Relaxed crystal structures

VGa3 (I4/mmm), relaxed in r2SCAN:
{"group": "I4/mmm", "cell": {"a": 3.699, "c": 8.411}, "sites": [["V", "2a", 0, 0, 0], ["Ga", "2b", 0, 0, 0.5], ["Ga", "4d", 0, 0.5, 0.25]]}

LiTcGa2 (I4/mmm), relaxed in r2SCAN:
{"group": "I4/mmm", "cell": {"a": 3.703, "c": 7.868}, "sites": [["Tc", "2a", 0, 0, 0], ["Li", "2b", 0, 0, 0.5], ["Ga", "4d", 0, 0.5, 0.25]]}
